Relaxed structures from a DFT study of these cases:
- (2,4-dimethylpentadienyl)(ethylcyclopentadienyl)ruthenium adsorbed on a full inhibitor layer of (dimethylamino)trimethylsilane (bound by SiMe3(NMe2) + H* → SiC3H9* + C2H7N; 2.8 per nm²) on amorphous SiO2 with 4.1 OH per nm²
- the reaction O-H* + Ru(EtCp)(dmpd) → O-Ru(EtCp)* + Hdmpd (Ru(EtCp)(dmpd) = (2,4-dimethylpentadienyl)(ethylcyclopentadienyl)ruthenium) at a full inhibitor layer of (dimethylamino)trimethylsilane (bound by SiMe3(NMe2) + H* → SiC3H9* + C2H7N; 2.8 per nm²) on amorphous SiO2 with 4.1 OH per nm²
- the reaction O-[C3H9Si]* + Ru(EtCp)(dmpd) → O-Ru(EtCp)* + [C3H9Si]dmpd (Ru(EtCp)(dmpd) = (2,4-dimethylpentadienyl)(ethylcyclopentadienyl)ruthenium) at a full inhibitor layer of (dimethylamino)trimethylsilane (bound by SiMe3(NMe2) + H* → SiC3H9* + C2H7N; 2.8 per nm²) on amorphous SiO2 with 4.1 OH per nm²
- (2,4-dimethylpentadienyl)(ethylcyclopentadienyl)ruthenium adsorbed on a full inhibitor layer of (dimethylamino)trimethylsilane (bound by SiMe3(NMe2) + H* → SiC3H9* + C2H7N; 2.8 per nm²), less one molecule per cell, on amorphous SiO2 with 4.1 OH per nm²
- the reaction O-H* + Ru(EtCp)(dmpd) → O-Ru(EtCp)* + Hdmpd (Ru(EtCp)(dmpd) = (2,4-dimethylpentadienyl)(ethylcyclopentadienyl)ruthenium) at a full inhibitor layer of (dimethylamino)trimethylsilane (bound by SiMe3(NMe2) + H* → SiC3H9* + C2H7N; 2.8 per nm²), less one molecule per cell, on amorphous SiO2 with 4.1 OH per nm²
- the reaction O-[C3H9Si]* + Ru(EtCp)(dmpd) → O-Ru(EtCp)* + [C3H9Si]dmpd (Ru(EtCp)(dmpd) = (2,4-dimethylpentadienyl)(ethylcyclopentadienyl)ruthenium) at a full inhibitor layer of (dimethylamino)trimethylsilane (bound by SiMe3(NMe2) + H* → SiC3H9* + C2H7N; 2.8 per nm²), less one molecule per cell, on amorphous SiO2 with 4.1 OH per nm²

They can include metastable forms and reference structures, such as a clean host or a free molecule. Learned potentials proposed many of the starting structures, and made any amorphous part.

A slab (C9H36O60Si32), relaxed in r2SCAN+rVV10 with the first 34 atoms held:
137
Lattice="12.0481 0 0 -0.1842 12.0409 0 0 0 27.5" pbc="T T F"
H 6.495 8.504 6
H 1.397 2.37 6.221
H 5.891 4.253 6.189
H 11.44 11.547 6.235
O 0.269 11.591 6.618
O 0.771 2.226 6.933
O 8.161 3.645 7.092
H 10.633 4.226 7.212
Si 6.606 3.958 7.436
Si 6.571 8.685 7.449
Si 0.771 0.764 7.654
O 7.192 10.182 7.743
H 2.94 4.14 7.884
Si 9.444 3.98 8.027
O 5.941 2.668 8.148
O 7.549 7.546 8.092
O 5.076 8.57 8.086
O 2.237 0.405 8.21
O 6.488 5.182 8.481
O 9.145 0.083 8.704
O 11.695 0.874 8.784
O 9.067 5.368 8.81
O 3.884 10.753 8.875
O 9.703 2.679 8.951
Si 7.654 6.183 8.968
Si 7.948 10.878 9
Si 3.326 0.06 9.347
Si 10.2 1.178 9.301
Si 4.285 9.267 9.312
O 8.806 9.659 9.647
O 2.968 8.441 9.835
O 6.863 11.426 10.101
O 5.329 9.28 10.562
O 2.308 11.819 10.685
Si 3.013 4.302 9.327
O 3.041 5.898 9.452
O 4.472 1.16 9.661
Si 5.356 2.515 9.656
O 4.373 3.74 9.991
O 1.796 3.616 10.149
O 7.29 6.453 10.516
Si 2.86 7.019 10.569
O 6.542 2.638 10.758
O 10.337 1.1 10.907
Si 9.212 9.479 11.211
O 1.414 6.775 11.26
O 10.693 10.014 11.501
O 11.738 3.276 11.556
O 4.139 7.038 11.584
O 9.041 3.187 11.745
Si 1.306 3.326 11.669
O 9.008 7.962 11.704
Si 7.114 11.476 11.719
Si 10.451 2.374 11.916
Si 7.671 7.078 11.943
Si 4.971 8.406 11.919
Si 7.601 2.463 11.965
Si 1.994 0.294 12.13
O 7.899 0.88 12.072
O 8.203 10.368 12.091
O 1.97 1.929 12.201
O 0.31 11.832 12.373
O 6.41 7.962 12.531
O 1.717 4.583 12.642
Si 1.185 6.13 12.737
Si 11.379 10.639 12.827
O 5.916 11.215 12.782
O 3.991 9.258 12.878
O 7.987 5.951 13.045
O 11.727 6.134 13.334
O 2.741 11.624 13.255
O 10.69 1.878 13.424
O 7.07 2.877 13.44
O 0.183 9.395 13.417
O 1.946 7.224 13.685
O 10.298 11.316 13.847
Si 3.353 10.287 13.955
Si 1.134 8.482 14.363
Si 5.928 11.325 14.427
Si 10.21 0.762 14.493
Si 8.353 6.158 14.62
H 4.247 3.53 14.67
O 9.714 7.035 14.718
O 6.085 0.852 14.804
O 8.664 1.151 14.828
Si 7.259 1.952 14.776
H 5.2 5.015 14.789
H 6.629 7.542 14.818
H 1.897 1.802 14.943
Si 11.245 6.54 14.86
O 2.27 9.505 14.882
O 4.519 10.74 14.957
O 7.122 10.534 15.147
H 0.808 3.184 15.166
C 4.611 4.294 15.361
O 8.727 4.788 15.385
O 7.116 6.907 15.355
O 0.134 7.76 15.415
C 1.373 2.408 15.686
H 8.048 4.16 15.712
H 3.738 4.821 15.755
O 11.026 0.861 15.855
H 10.572 4.776 15.925
O 11.391 5.293 15.876
O 7.028 2.917 16.058
H 2.131 2.91 16.29
H 9.288 8.627 16.321
H 9.972 10.25 16.387
H 1.336 11.29 16.561
Si 5.613 3.556 16.743
Si 0.264 1.376 16.762
C 9.231 9.584 16.836
Si 7.533 10.317 16.765
H 4.404 1.391 16.932
H 6.192 8.247 17.114
H 8.545 0.56 17.348
C 0.961 11.902 17.385
H 6.79 0.457 17.537
H 6.741 5.637 17.476
H 5.249 9.7 17.478
C 4.676 2.203 17.611
C 6.237 9.241 17.559
C 7.542 11.953 17.663
H 11.132 3.279 17.825
H 9.517 9.426 17.88
H 2.002 0.134 18.006
H 3.752 2.616 18.026
C 6.2 4.824 17.962
H 0.297 11.276 17.987
C 11.618 2.366 18.176
H 5.246 1.785 18.443
H 5.349 5.265 18.487
H 6.461 9.119 18.623
H 10.884 1.783 18.737
H 6.854 4.371 18.711
H 7.662 11.758 18.733
H 0.36 2.665 18.87

A slab (C9H36O60Si32), relaxed in r2SCAN+rVV10 with the first 34 atoms held:
137
Lattice="12.0481 0 0 -0.1842 12.0409 0 0 0 27.5" pbc="T T F"
H 6.495 8.504 6
H 1.397 2.37 6.221
H 5.891 4.253 6.189
H 11.44 11.547 6.235
O 0.269 11.591 6.618
O 0.771 2.226 6.933
O 8.161 3.645 7.092
H 10.633 4.226 7.212
Si 6.606 3.958 7.436
Si 6.571 8.685 7.449
Si 0.771 0.764 7.654
O 7.192 10.182 7.743
H 2.94 4.14 7.884
Si 9.444 3.98 8.027
O 5.941 2.668 8.148
O 7.549 7.546 8.092
O 5.076 8.57 8.086
O 2.237 0.405 8.21
O 6.488 5.182 8.481
O 9.145 0.083 8.704
O 11.695 0.874 8.784
O 9.067 5.368 8.81
O 3.884 10.753 8.875
O 9.703 2.679 8.951
Si 7.654 6.183 8.968
Si 7.948 10.878 9
Si 3.326 0.06 9.347
Si 10.2 1.178 9.301
Si 4.285 9.267 9.312
O 8.806 9.659 9.647
O 2.968 8.441 9.835
O 6.863 11.426 10.101
O 5.329 9.28 10.562
O 2.308 11.819 10.685
Si 3.023 4.303 9.328
O 3.056 5.898 9.449
O 4.475 1.159 9.662
Si 5.363 2.511 9.658
O 4.382 3.736 9.995
O 1.804 3.621 10.152
O 7.31 6.461 10.518
Si 2.867 7.018 10.567
O 6.562 2.631 10.755
O 10.329 1.073 10.905
O 1.416 6.763 11.246
Si 9.199 9.484 11.22
O 10.671 10.039 11.518
O 11.747 3.242 11.553
O 4.139 7.038 11.585
Si 1.318 3.319 11.67
O 9.018 7.967 11.723
Si 7.097 11.477 11.715
O 9.064 3.163 11.816
Si 10.48 2.322 11.922
Si 4.977 8.404 11.924
Si 7.594 2.443 11.983
Si 7.672 7.092 11.957
Si 1.993 0.289 12.131
O 7.914 0.87 12.078
O 8.169 10.357 12.094
O 1.985 1.926 12.2
O 0.3 11.847 12.374
O 6.415 7.968 12.519
O 1.703 4.58 12.646
Si 1.177 6.131 12.725
O 5.859 11.276 12.738
Si 11.367 10.658 12.841
O 3.993 9.256 12.879
O 7.982 5.947 13.034
O 11.713 6.143 13.311
O 2.728 11.607 13.254
O 10.71 1.849 13.436
O 7.055 2.882 13.446
O 0.175 9.415 13.429
H 9.385 3.839 13.608
O 1.926 7.227 13.678
O 10.29 11.327 13.87
Si 3.355 10.28 13.959
Si 1.123 8.487 14.363
Si 5.914 11.358 14.386
Si 10.19 0.766 14.531
O 9.393 4.247 14.484
Si 8.613 5.686 14.5
H 4.157 3.403 14.708
O 6.091 0.872 14.806
Si 7.247 1.998 14.821
O 8.655 1.193 14.859
H 1.895 1.402 14.905
Si 11.307 6.479 14.881
O 9.725 6.82 14.85
O 2.271 9.497 14.885
O 4.519 10.764 14.949
H 4.963 4.946 15.023
O 7.148 10.55 14.994
H 1.061 2.944 15.166
O 0.114 7.766 15.411
C 4.42 4.12 15.489
H 9.64 9.083 15.63
C 1.506 2.081 15.669
H 11.149 4.457 15.665
O 7.509 5.661 15.668
O 10.989 0.878 15.902
H 3.487 4.522 15.893
O 11.682 5.239 15.855
H 7.353 4.748 15.962
O 6.944 2.943 16.099
H 2.361 2.444 16.239
H 6.58 7.764 16.241
C 9.359 9.622 16.534
Si 7.553 10.033 16.535
H 9.974 10.522 16.598
H 1.068 10.976 16.583
Si 0.3 1.215 16.786
Si 5.461 3.349 16.824
H 4.432 1.07 16.893
C 6.464 8.587 16.947
H 5.415 8.893 16.948
H 9.608 8.985 17.387
C 0.818 11.65 17.404
H 7.939 0.291 17.477
C 4.669 1.86 17.607
C 7.209 11.42 17.731
H 6.213 5.526 17.788
H 6.143 11.653 17.761
H 11.475 3.275 17.867
H 6.701 8.199 17.942
H 1.736 11.824 17.973
H 3.742 2.172 18.096
H 0.112 11.133 18.06
C 11.829 2.298 18.205
C 5.867 4.566 18.17
H 5.318 1.448 18.383
H 7.507 11.125 18.741
H 11.028 1.826 18.78
H 6.631 4.167 18.841
H 4.969 4.749 18.766
H 0.62 2.472 18.885

A slab (C23H56O60RuSi32), relaxed in r2SCAN+rVV10 with the first 34 atoms held:
172
Lattice="12.0481 0 0 -0.1842 12.0409 0 0 0 30" pbc="T T F"
H 6.495 8.504 6
H 1.397 2.37 6.221
H 5.891 4.253 6.189
H 11.44 11.547 6.236
O 0.269 11.591 6.618
O 0.771 2.226 6.933
O 8.161 3.645 7.092
H 10.633 4.226 7.212
Si 6.606 3.958 7.436
Si 6.571 8.685 7.449
Si 0.771 0.764 7.654
O 7.192 10.182 7.744
H 2.94 4.14 7.884
Si 9.444 3.98 8.027
O 5.941 2.668 8.148
O 7.549 7.546 8.092
O 5.076 8.57 8.086
O 2.237 0.405 8.21
O 6.488 5.182 8.481
O 9.145 0.083 8.704
O 11.695 0.874 8.784
O 9.067 5.368 8.81
O 3.884 10.753 8.875
O 9.703 2.679 8.951
Si 7.654 6.183 8.968
Si 7.948 10.878 9.001
Si 3.326 0.06 9.346
Si 10.2 1.178 9.301
Si 4.285 9.267 9.312
O 8.806 9.659 9.647
O 2.968 8.441 9.835
O 6.863 11.426 10.101
O 5.329 9.28 10.562
O 2.308 11.819 10.685
Si 3.002 4.307 9.33
O 2.995 5.9 9.481
O 4.467 1.165 9.662
Si 5.352 2.521 9.657
O 4.368 3.748 9.987
O 1.786 3.608 10.145
O 7.312 6.472 10.51
Si 2.838 7.03 10.596
O 6.535 2.637 10.766
O 10.346 1.104 10.907
Si 9.19 9.503 11.224
O 1.4 6.782 11.325
O 10.654 10.08 11.527
O 11.753 3.267 11.597
O 4.129 7.042 11.594
O 9.051 3.185 11.721
Si 1.321 3.322 11.672
O 9.031 7.984 11.721
Si 7.098 11.504 11.711
Si 10.453 2.37 11.929
Si 7.708 7.072 11.949
Si 5.002 8.388 11.922
Si 7.609 2.477 11.964
Si 1.996 0.3 12.119
O 7.912 0.893 12.082
O 8.157 10.372 12.102
O 2.01 1.933 12.19
O 0.296 11.888 12.37
O 6.434 7.928 12.52
O 1.755 4.569 12.651
O 5.848 11.308 12.724
Si 1.191 6.101 12.798
Si 11.385 10.683 12.834
O 4.048 9.252 12.9
O 8.088 5.898 12.965
O 2.728 11.596 13.229
O 0.25 9.442 13.346
O 10.682 1.841 13.429
O 7.091 2.915 13.437
O 11.787 6.029 13.513
O 1.955 7.212 13.733
Si 3.371 10.287 13.94
O 10.352 11.325 13.936
Si 1.141 8.511 14.329
H 4.415 3.073 14.372
Si 5.891 11.407 14.364
Si 10.188 0.783 14.54
H 1.392 1.313 14.465
O 9.427 4.212 14.53
Si 8.671 5.659 14.453
H 4.835 4.759 14.69
O 6.094 0.918 14.784
Si 7.276 2.027 14.797
O 9.722 6.846 14.843
O 8.649 1.17 14.89
O 2.307 9.49 14.873
O 4.499 10.826 14.948
Si 11.31 6.501 15.044
O 7.094 10.567 15.002
C 4.41 3.855 15.135
H 10.192 4.185 15.128
H 3.366 4.051 15.379
O 0.091 7.888 15.384
C 1.573 1.639 15.486
H 1.353 2.711 15.499
O 7.427 5.67 15.489
H 2.631 1.49 15.698
O 10.958 0.965 15.943
H 7.311 4.783 15.863
H 2.172 5.804 15.979
O 6.942 2.959 16.091
H 9.661 9.334 16.093
H 0.109 10.372 16.089
O 11.516 5.408 16.184
H 6.775 7.684 16.224
Si 0.402 0.762 16.621
Si 5.384 3.344 16.634
Si 7.345 10.086 16.575
H 5.371 8.636 16.72
H 9.609 10.982 16.738
C 9.172 9.986 16.819
H 4.506 1.024 16.887
C 6.444 8.492 16.877
C 0.519 10.987 16.888
H 1.579 10.754 16.996
H 9.42 4.618 17.11
C 2.148 5.777 17.057
H 10.166 7.325 17.412
C 4.625 1.897 17.528
H 1.936 3.589 17.499
H 6.061 5.606 17.478
H 7.254 0.325 17.55
H 2.326 7.934 17.563
H 11.437 8.587 17.704
H 5.59 11.411 17.731
H 9.389 9.614 17.822
H 0.005 10.697 17.809
C 6.679 11.366 17.757
H 3.639 2.187 17.9
C 1.975 4.601 17.865
C 5.565 4.721 17.877
H 8.872 6.119 17.862
C 2.219 6.909 17.89
H 6.586 8.163 17.912
C 10.995 7.652 18.019
C 9.183 5.098 18.058
Ru 0.228 5.926 18.149
H 4.571 5.024 18.211
C 0.442 1.517 18.317
H 0.242 2.586 18.302
H 5.232 1.61 18.388
H 8.319 4.569 18.47
H 1.44 1.355 18.738
H 6.113 4.379 18.759
H 6.973 11.1 18.778
H 10.181 2.804 18.9
H 11.771 1.037 18.984
C 10.323 4.948 19.022
C 1.929 5.016 19.228
C 2.052 6.447 19.231
C 11.136 7.31 19.38
C 10.314 3.58 19.653
C 10.867 5.976 19.813
H 0.396 8.949 19.861
H 3.882 3.258 20.108
H 2.06 7.064 20.117
H 1.382 3.23 20.246
H 11.214 3.364 20.227
H 9.453 3.514 20.331
C 11.719 8.296 20.35
C 1.93 4.152 20.446
H 10.913 8.933 20.728
H 11.26 5.713 20.794
C 3.358 3.814 20.887
H 3.931 4.721 21.088
H 0.14 7.813 21.208
H 1.408 4.668 21.258
H 3.347 3.206 21.793

A slab (C16H44O60RuSi32), relaxed in r2SCAN+rVV10 with the first 34 atoms held:
153
Lattice="12.0481 0 0 -0.1842 12.0409 0 0 0 30" pbc="T T F"
H 6.495 8.504 6
H 1.397 2.37 6.221
H 5.891 4.253 6.189
H 11.44 11.547 6.236
O 0.269 11.591 6.618
O 0.771 2.226 6.933
O 8.161 3.645 7.092
H 10.633 4.226 7.212
Si 6.606 3.958 7.436
Si 6.571 8.685 7.449
Si 0.771 0.764 7.654
O 7.192 10.182 7.744
H 2.94 4.14 7.884
Si 9.444 3.98 8.027
O 5.941 2.668 8.148
O 7.549 7.546 8.092
O 5.076 8.57 8.086
O 2.237 0.405 8.21
O 6.488 5.182 8.481
O 9.145 0.083 8.704
O 11.695 0.874 8.784
O 9.067 5.368 8.81
O 3.884 10.753 8.875
O 9.703 2.679 8.951
Si 7.654 6.183 8.968
Si 7.948 10.878 9.001
Si 3.326 0.06 9.346
Si 10.2 1.178 9.301
Si 4.285 9.267 9.312
O 8.806 9.659 9.647
O 2.968 8.441 9.835
O 6.863 11.426 10.101
O 5.329 9.28 10.562
O 2.308 11.819 10.685
Si 3.012 4.305 9.327
O 3.035 5.9 9.461
O 4.469 1.161 9.659
Si 5.355 2.514 9.656
O 4.37 3.738 9.991
O 1.787 3.624 10.144
O 7.321 6.464 10.519
Si 2.861 7.024 10.577
O 6.541 2.628 10.758
O 10.348 1.095 10.908
Si 9.196 9.488 11.219
O 1.412 6.782 11.273
O 10.669 10.059 11.494
O 11.738 3.28 11.569
O 4.134 7.041 11.594
O 9.037 3.186 11.74
Si 1.31 3.333 11.666
O 9.028 7.973 11.732
Si 7.104 11.493 11.714
Si 10.446 2.372 11.904
Si 4.992 8.398 11.925
Si 7.592 2.462 11.974
Si 7.697 7.072 11.964
Si 2.001 0.307 12.125
O 7.925 0.884 12.071
O 8.167 10.362 12.093
O 1.983 1.941 12.192
O 0.309 11.866 12.376
O 6.425 7.941 12.522
O 1.727 4.587 12.642
Si 1.183 6.128 12.745
O 5.867 11.292 12.739
Si 11.358 10.686 12.814
O 4.011 9.26 12.883
O 8.045 5.912 13.013
O 2.752 11.636 13.242
O 10.669 1.919 13.437
O 7.035 2.88 13.434
O 11.726 6.091 13.355
O 0.159 9.434 13.403
O 1.905 7.249 13.7
O 10.274 11.364 13.827
Si 3.377 10.306 13.942
H 10.046 3.809 14.2
Si 1.123 8.54 14.341
Si 5.928 11.374 14.386
Si 10.18 0.792 14.508
Si 8.615 5.603 14.498
H 4.192 3.387 14.697
O 9.264 4.124 14.661
O 6.101 0.882 14.816
Si 7.255 2.019 14.814
O 8.649 1.187 14.868
H 1.927 1.52 14.929
Si 11.321 6.435 14.922
O 9.739 6.727 14.862
O 2.268 9.546 14.864
O 4.532 10.774 14.949
H 4.952 4.947 15.033
O 7.156 10.551 14.988
H 1.019 3.033 15.171
O 0.079 7.854 15.404
C 4.415 4.11 15.487
O 7.423 5.659 15.58
H 9.611 9.016 15.595
C 1.485 2.183 15.677
O 11.013 0.867 15.861
H 3.457 4.483 15.859
H 7.327 4.789 15.996
O 11.891 5.436 16.016
O 6.934 2.939 16.106
H 6.588 7.755 16.244
H 2.305 2.581 16.275
C 9.366 9.578 16.495
Si 7.566 10.024 16.52
H 10 10.467 16.525
H 1.111 11.105 16.711
Si 0.266 1.319 16.772
Si 5.456 3.337 16.823
H 4.404 1.072 16.871
C 6.458 8.589 16.935
H 5.413 8.908 16.9
H 3.863 6.478 17.049
Ru 1.031 6.731 17.08
H 9.623 8.951 17.353
H 8.002 0.27 17.468
C 0.796 11.797 17.497
C 4.65 1.848 17.596
H 11.418 3.43 17.647
H 2.858 8.916 17.555
C 3.031 6.687 17.705
C 7.256 11.41 17.727
H 6.243 5.495 17.821
H 6.195 11.666 17.76
H 6.661 8.217 17.943
C 2.51 7.99 17.986
H 3.724 2.158 18.09
C 11.715 2.477 18.095
H 0.059 11.282 18.12
H 1.671 12.011 18.117
C 5.892 4.529 18.187
H 5.297 1.419 18.364
H 2.402 4.646 18.443
C 2.256 5.717 18.44
H 10.865 2.063 18.642
H 7.553 11.106 18.735
H 0.465 2.676 18.817
H 6.675 4.1 18.819
H 5.021 4.713 18.821
C 1.39 7.831 18.847
C 1.22 6.423 19.135
H 0.744 8.622 19.201
H 11.954 4.848 19.673
C 0.176 5.844 20.028
H 11.321 6.458 19.962
C 0.653 5.774 21.482
H 1.538 5.141 21.569
H 0.916 6.765 21.856
H 11.924 5.361 22.125

A slab (C9H36O60Si32), relaxed in r2SCAN+rVV10 with the first 34 atoms held:
137
Lattice="12.0481 0 0 -0.1842 12.0409 0 0 0 27.5" pbc="T T F"
H 6.495 8.504 6
H 1.397 2.37 6.221
H 5.891 4.253 6.189
H 11.44 11.547 6.235
O 0.269 11.591 6.618
O 0.771 2.226 6.933
O 8.161 3.645 7.092
H 10.633 4.226 7.212
Si 6.606 3.958 7.436
Si 6.571 8.685 7.449
Si 0.771 0.764 7.654
O 7.192 10.182 7.743
H 2.94 4.14 7.884
Si 9.444 3.98 8.027
O 5.941 2.668 8.148
O 7.549 7.546 8.092
O 5.076 8.57 8.086
O 2.237 0.405 8.21
O 6.488 5.182 8.481
O 9.145 0.083 8.704
O 11.695 0.874 8.784
O 9.067 5.368 8.81
O 3.884 10.753 8.875
O 9.703 2.679 8.951
Si 7.654 6.183 8.968
Si 7.948 10.878 9
Si 3.326 0.06 9.347
Si 10.2 1.178 9.301
Si 4.285 9.267 9.312
O 8.806 9.659 9.647
O 2.968 8.441 9.835
O 6.863 11.426 10.101
O 5.329 9.28 10.562
O 2.308 11.819 10.685
Si 3.013 4.302 9.327
O 3.041 5.898 9.452
O 4.471 1.161 9.661
Si 5.356 2.515 9.656
O 4.374 3.74 9.991
O 1.796 3.615 10.149
O 7.289 6.453 10.516
Si 2.86 7.019 10.569
O 6.542 2.638 10.758
O 10.337 1.099 10.907
Si 9.212 9.479 11.212
O 1.414 6.774 11.259
O 10.693 10.013 11.501
O 11.738 3.275 11.556
O 4.139 7.038 11.584
O 9.042 3.186 11.745
Si 1.306 3.325 11.669
O 9.007 7.961 11.704
Si 7.114 11.476 11.719
Si 10.451 2.374 11.916
Si 7.671 7.078 11.943
Si 4.971 8.406 11.919
Si 7.601 2.463 11.965
Si 1.994 0.294 12.13
O 7.899 0.88 12.072
O 8.203 10.368 12.091
O 1.971 1.929 12.202
O 0.31 11.832 12.373
O 6.41 7.962 12.531
O 1.717 4.582 12.642
Si 1.185 6.129 12.736
Si 11.379 10.639 12.827
O 5.916 11.216 12.781
O 3.991 9.258 12.878
O 7.985 5.951 13.046
O 11.727 6.133 13.334
O 2.741 11.623 13.256
O 10.69 1.877 13.424
O 7.069 2.877 13.44
O 0.183 9.396 13.418
O 1.946 7.223 13.685
O 10.298 11.316 13.846
Si 3.353 10.287 13.956
Si 1.134 8.482 14.363
Si 5.928 11.325 14.427
Si 10.21 0.762 14.493
Si 8.351 6.16 14.621
H 4.243 3.522 14.667
O 9.713 7.036 14.717
O 6.085 0.852 14.804
O 8.665 1.152 14.829
Si 7.259 1.952 14.776
H 5.202 5.004 14.778
H 6.632 7.55 14.821
H 1.889 1.812 14.939
Si 11.244 6.54 14.859
O 2.269 9.505 14.883
O 4.519 10.74 14.956
O 7.122 10.534 15.147
H 0.8 3.192 15.173
C 4.609 4.29 15.354
O 8.724 4.79 15.387
O 7.116 6.911 15.356
O 0.134 7.76 15.415
C 1.368 2.413 15.688
H 8.046 4.162 15.713
H 3.737 4.822 15.743
O 11.026 0.859 15.855
H 10.568 4.779 15.927
O 11.389 5.294 15.876
O 7.026 2.917 16.058
H 2.128 2.914 16.29
H 9.276 8.611 16.343
H 9.969 10.232 16.371
H 1.343 11.295 16.554
Si 5.609 3.555 16.74
Si 0.263 1.375 16.762
C 9.228 9.579 16.838
Si 7.533 10.318 16.766
H 4.401 1.391 16.929
H 6.185 8.253 17.115
H 8.554 0.558 17.35
C 0.964 11.902 17.38
H 6.797 0.463 17.533
H 6.732 5.64 17.47
H 5.247 9.709 17.482
C 4.673 2.202 17.608
C 6.234 9.246 17.561
C 7.546 11.954 17.662
H 11.117 3.267 17.829
H 9.52 9.442 17.884
H 2.004 0.134 18.004
H 3.75 2.615 18.024
C 6.193 4.826 17.958
H 0.302 11.271 17.978
C 11.614 2.36 18.179
H 5.245 1.784 18.439
H 5.341 5.266 18.482
H 6.46 9.123 18.624
H 10.888 1.769 18.742
H 6.848 4.375 18.706
H 7.662 11.759 18.732
H 0.355 2.667 18.871

A slab (C9H36O60Si32), relaxed in r2SCAN+rVV10 with the first 34 atoms held:
137
Lattice="12.0481 0 0 -0.1842 12.0409 0 0 0 27.5" pbc="T T F"
H 6.495 8.504 6
H 1.397 2.37 6.221
H 5.891 4.253 6.189
H 11.44 11.547 6.235
O 0.269 11.591 6.618
O 0.771 2.226 6.933
O 8.161 3.645 7.092
H 10.633 4.226 7.212
Si 6.606 3.958 7.436
Si 6.571 8.685 7.449
Si 0.771 0.764 7.654
O 7.192 10.182 7.743
H 2.94 4.14 7.884
Si 9.444 3.98 8.027
O 5.941 2.668 8.148
O 7.549 7.546 8.092
O 5.076 8.57 8.086
O 2.237 0.405 8.21
O 6.488 5.182 8.481
O 9.145 0.083 8.704
O 11.695 0.874 8.784
O 9.067 5.368 8.81
O 3.884 10.753 8.875
O 9.703 2.679 8.951
Si 7.654 6.183 8.968
Si 7.948 10.878 9
Si 3.326 0.06 9.347
Si 10.2 1.178 9.301
Si 4.285 9.267 9.312
O 8.806 9.659 9.647
O 2.968 8.441 9.835
O 6.863 11.426 10.101
O 5.329 9.28 10.562
O 2.308 11.819 10.685
Si 3.012 4.302 9.329
O 3.03 5.898 9.463
O 4.471 1.162 9.661
Si 5.357 2.516 9.658
O 4.376 3.742 9.99
O 1.798 3.612 10.153
O 7.289 6.451 10.516
Si 2.857 7.023 10.577
O 6.541 2.635 10.765
O 10.341 1.096 10.906
Si 9.217 9.473 11.207
O 1.414 6.785 11.279
O 10.704 10 11.478
O 11.741 3.275 11.563
O 4.138 7.042 11.588
O 9.048 3.183 11.739
Si 1.309 3.328 11.674
O 9.01 7.957 11.702
Si 7.12 11.471 11.719
Si 10.456 2.368 11.916
Si 7.671 7.077 11.943
Si 4.972 8.41 11.922
Si 7.609 2.459 11.966
Si 1.996 0.298 12.13
O 7.905 0.875 12.075
O 8.211 10.364 12.087
O 1.973 1.932 12.209
O 0.31 11.834 12.364
O 6.412 7.964 12.53
O 1.72 4.586 12.646
Si 1.19 6.133 12.755
Si 11.389 10.629 12.803
O 5.924 11.207 12.782
O 3.994 9.262 12.883
O 7.985 5.952 13.049
O 2.746 11.631 13.254
O 10.69 1.863 13.421
O 7.101 2.872 13.449
O 11.736 6.132 13.363
O 0.209 9.392 13.384
O 1.953 7.223 13.707
O 10.285 11.288 13.809
Si 3.356 10.297 13.957
Si 1.143 8.496 14.362
Si 5.939 11.319 14.427
Si 10.227 0.726 14.477
H 4.24 3.496 14.629
Si 8.352 6.172 14.623
H 5.263 4.936 14.674
O 9.71 7.055 14.712
O 6.112 0.847 14.801
Si 7.288 1.944 14.783
H 6.62 7.548 14.805
O 8.695 1.143 14.854
Si 11.241 6.571 14.877
O 2.272 9.522 14.887
H 0.631 3.238 15.044
O 4.524 10.751 14.957
H 1.901 2.018 15.242
O 7.125 10.522 15.151
C 4.642 4.275 15.283
O 7.111 6.923 15.35
O 8.727 4.809 15.401
O 0.126 7.803 15.413
H 3.795 4.86 15.649
H 8.05 4.174 15.715
O 11.107 0.755 15.805
C 1.186 2.65 15.777
O 11.391 5.36 15.933
H 10.579 4.837 16.006
O 7.044 2.911 16.062
H 1.752 3.358 16.386
H 9.264 8.595 16.399
H 9.956 10.218 16.398
Si 5.605 3.549 16.7
Si 0.043 1.62 16.82
Si 7.514 10.307 16.776
H 4.411 1.378 16.856
C 9.211 9.575 16.871
H 6.182 8.232 17.134
H 1.459 11.811 17.171
H 8.488 0.571 17.349
H 10.189 3.128 17.324
H 5.219 9.686 17.444
C 4.63 2.205 17.535
H 6.712 5.633 17.456
H 6.74 0.428 17.571
C 6.208 9.235 17.557
C 7.506 11.943 17.674
C 0.992 0.368 17.815
H 3.675 2.617 17.872
C 10.977 2.644 17.909
C 6.16 4.821 17.93
H 9.495 9.457 17.921
H 0.13 11.724 18.33
H 5.143 1.807 18.413
H 11.525 3.426 18.44
H 5.297 5.263 18.434
H 1.621 0.846 18.569
H 6.406 9.141 18.629
H 10.48 2.014 18.651
H 6.797 4.368 18.694
H 7.651 11.744 18.74
